Relaxed structures from a DFT study of a free-standing (101) film of 8 cation layers cut from polar orthorhombic (Pca21) Hf0.5Zr0.5O2; polar axis c, Hf and Zr in alternate planes, with 2 × (F⁻ added on the positive face and O replaced by F on the negative face) per 37 Å² cell

They can include metastable forms, forms that only their symmetry keeps from distorting, and reference structures, such as a clean host or a free molecule. Many lattices were held, and may come from another functional. Learned potentials proposed many of the starting structures, and made any amorphous part.

A film (4 F, 8 Hf, 30 O and 8 Zr atoms), relaxed in r2SCAN+rVV10:
50
Lattice="5.0387 0 0 0 7.3042 0 0 0 30.6" pbc="T T F"
F 1.04 3.954 6.998
F 4.758 1.18 8.845
Zr 1.391 3.912 8.886
O 2.315 5.775 8.92
O 2.306 2.085 8.972
Hf 1.468 0.242 9.344
O 4.6 4.03 9.659
Zr 3.718 2.249 10.685
O 0.38 6.644 10.725
O 2.859 0.27 10.789
O 2.354 3.884 10.849
Hf 3.678 5.574 10.909
O 0.563 1.967 11.347
O 4.614 4.535 12.369
Zr 1.355 0.387 12.575
O 2.875 2.011 12.605
O 2.337 5.706 12.565
Hf 1.415 3.724 12.777
O 4.563 7.292 13.247
O 0.603 2.299 13.989
Zr 3.778 5.662 14.276
O 2.836 3.68 14.428
O 2.292 0.053 14.462
Hf 3.802 1.705 14.564
O 0.632 5.04 14.687
O 4.611 0.253 15.827
Zr 1.403 3.727 16.085
O 2.9 5.433 16.241
O 2.277 1.714 16.309
Hf 1.444 7.049 16.328
O 4.592 2.879 16.364
O 0.537 5.441 17.301
Zr 3.665 1.861 17.869
O 2.339 3.556 18.031
Hf 3.793 5.167 18.134
F 0.519 0.819 18.22
O 2.817 7.12 18.183
O 4.695 3.428 18.963
O 2.76 1.78 19.858
O 2.402 5.196 19.928
Zr 1.624 7.213 19.946
O 4.903 6.007 19.983
Hf 1.339 3.317 20.088
O 0.476 1.41 20.793
Zr 3.718 5.244 21.461
O 2.904 7.183 21.648
O 0.035 3.775 21.672
Hf 3.846 1.918 21.762
O 2.597 3.527 21.826
F 4.15 1.489 23.602

A film (4 F, 8 Hf, 30 O and 8 Zr atoms), relaxed in r2SCAN+rVV10:
50
Lattice="5.0387 0 0 0 7.3042 0 0 0 29.7" pbc="T T F"
F 0.584 6.038 7.015
O 2.115 2.203 7.917
F 4.669 1.222 8.025
Zr 1.435 4.098 8.147
O 2.66 5.77 8.173
Hf 1.438 0.19 8.267
O 4.64 4.02 8.806
O 2.802 0.365 9.815
Zr 3.734 2.264 9.792
O 0.434 6.68 9.761
O 2.329 3.907 9.95
Hf 3.703 5.679 10.01
O 0.51 2.053 10.553
O 4.604 4.569 11.474
Zr 1.37 0.407 11.626
O 2.327 5.743 11.633
O 2.855 2.04 11.707
Hf 1.379 3.75 11.907
O 4.551 0.004 12.258
O 0.591 2.363 13.165
Zr 3.774 5.705 13.358
O 2.274 0.078 13.53
O 2.832 3.713 13.528
Hf 3.777 1.734 13.658
O 0.629 5.074 13.779
O 4.592 0.22 14.839
Zr 1.368 3.731 15.168
O 2.87 5.454 15.331
O 2.261 1.717 15.397
Hf 1.416 7.052 15.396
O 4.561 2.878 15.481
O 0.499 5.457 16.389
Zr 3.614 1.886 16.983
O 2.292 3.573 17.12
Hf 3.753 5.189 17.221
F 0.47 0.823 17.283
O 2.783 7.141 17.277
O 4.644 3.455 18.068
O 2.705 1.804 18.957
O 2.358 5.215 19.018
Zr 1.575 7.232 19.03
O 4.861 6.026 19.079
Hf 1.288 3.344 19.186
O 0.416 1.43 19.865
Zr 3.67 5.265 20.553
O 2.852 7.203 20.736
O 5.026 3.793 20.773
Hf 3.8 1.938 20.856
O 2.55 3.548 20.923
F 4.132 1.488 22.685

A film (4 F, 8 Hf, 30 O and 8 Zr atoms), relaxed in r2SCAN+rVV10:
50
Lattice="5.0387 0 0 0 7.3042 0 0 0 29.7" pbc="T T F"
O 0.864 6.125 7.009
F 4.324 1.221 7.656
O 1.942 2.364 7.897
Zr 1.195 4.476 8.089
F 3.022 5.667 8.08
Hf 1.067 0.437 8.187
O 4.515 3.906 8.816
Zr 3.447 2.262 9.473
O 0.523 6.243 9.534
O 2.675 0.267 9.648
O 2.193 4.002 9.903
O 0.306 1.517 9.975
Hf 3.687 5.639 10.047
Zr 1.287 0.376 11.413
O 2.735 2.041 11.514
O 4.512 4.437 11.472
O 2.245 5.718 11.662
Hf 1.358 3.79 11.835
O 4.446 7.069 11.918
O 0.463 2.134 12.703
Zr 3.753 5.691 13.256
O 2.249 0.116 13.426
Hf 3.692 1.725 13.438
O 2.756 3.651 13.481
O 0.584 4.945 13.695
O 4.601 0.171 14.568
Zr 1.404 3.768 15.142
O 2.298 1.752 15.313
O 4.625 2.825 15.286
O 2.853 5.492 15.251
Hf 1.385 7.147 15.283
O 0.515 5.491 16.301
Zr 3.738 1.875 16.844
O 2.36 3.621 17.083
Hf 3.766 5.248 17.096
O 0.511 0.849 17.169
O 2.883 7.162 17.184
O 4.729 3.482 17.901
Zr 1.461 0.021 18.691
O 2.797 1.846 18.935
O 4.813 6.089 18.931
Hf 1.303 3.355 19.002
O 2.297 5.263 19.048
O 0.561 1.456 19.892
Zr 3.742 5.417 20.429
O 5.014 3.852 20.586
Hf 3.905 1.891 20.793
O 3.209 7.264 20.93
F 2.535 3.547 20.953
F 4.136 1.972 22.691

A film (4 F, 8 Hf, 30 O and 8 Zr atoms), relaxed in r2SCAN+rVV10:
50
Lattice="5.0387 0 0 0 7.3042 0 0 0 30.7" pbc="T T F"
F 0.909 3.95 7.021
F 4.541 1.095 8.85
Zr 1.213 3.888 8.915
O 2.112 2.052 9.005
O 2.129 5.758 8.989
Hf 1.251 0.229 9.431
O 4.4 3.972 9.643
Zr 3.541 2.212 10.691
O 2.699 0.229 10.83
O 0.201 6.552 10.795
O 2.154 3.842 10.884
Hf 3.48 5.528 10.889
O 0.394 1.819 11.295
O 4.445 4.443 12.34
Zr 1.218 0.351 12.633
O 2.71 1.967 12.613
O 2.21 5.683 12.598
Hf 1.246 3.701 12.834
O 4.456 7.243 13.388
O 0.461 2.226 13.974
Zr 3.663 5.547 14.25
O 2.758 3.63 14.434
O 2.199 0.041 14.538
Hf 3.65 1.655 14.544
O 0.519 4.898 14.632
O 4.634 0.624 16.07
Zr 1.459 3.836 16.187
O 2.906 5.464 16.226
O 2.38 1.856 16.301
Hf 1.466 7.257 16.503
O 4.623 3.328 16.774
O 0.628 5.599 17.342
Zr 3.887 1.809 17.903
O 2.391 3.542 18.148
Hf 3.894 5.133 18.116
O 2.927 7.095 18.137
O 0.706 1.045 18.355
O 4.746 3.681 19.421
Zr 1.634 7.261 19.835
O 2.955 1.666 19.865
O 2.423 5.249 19.924
O 4.892 6.247 19.934
Hf 1.584 3.29 20.061
O 0.696 1.559 21.065
Zr 3.875 5.264 21.338
O 3.016 3.43 21.736
Hf 3.901 1.606 21.796
F 0.628 4.381 21.846
O 2.998 7.064 21.762
F 4.25 1.573 23.679
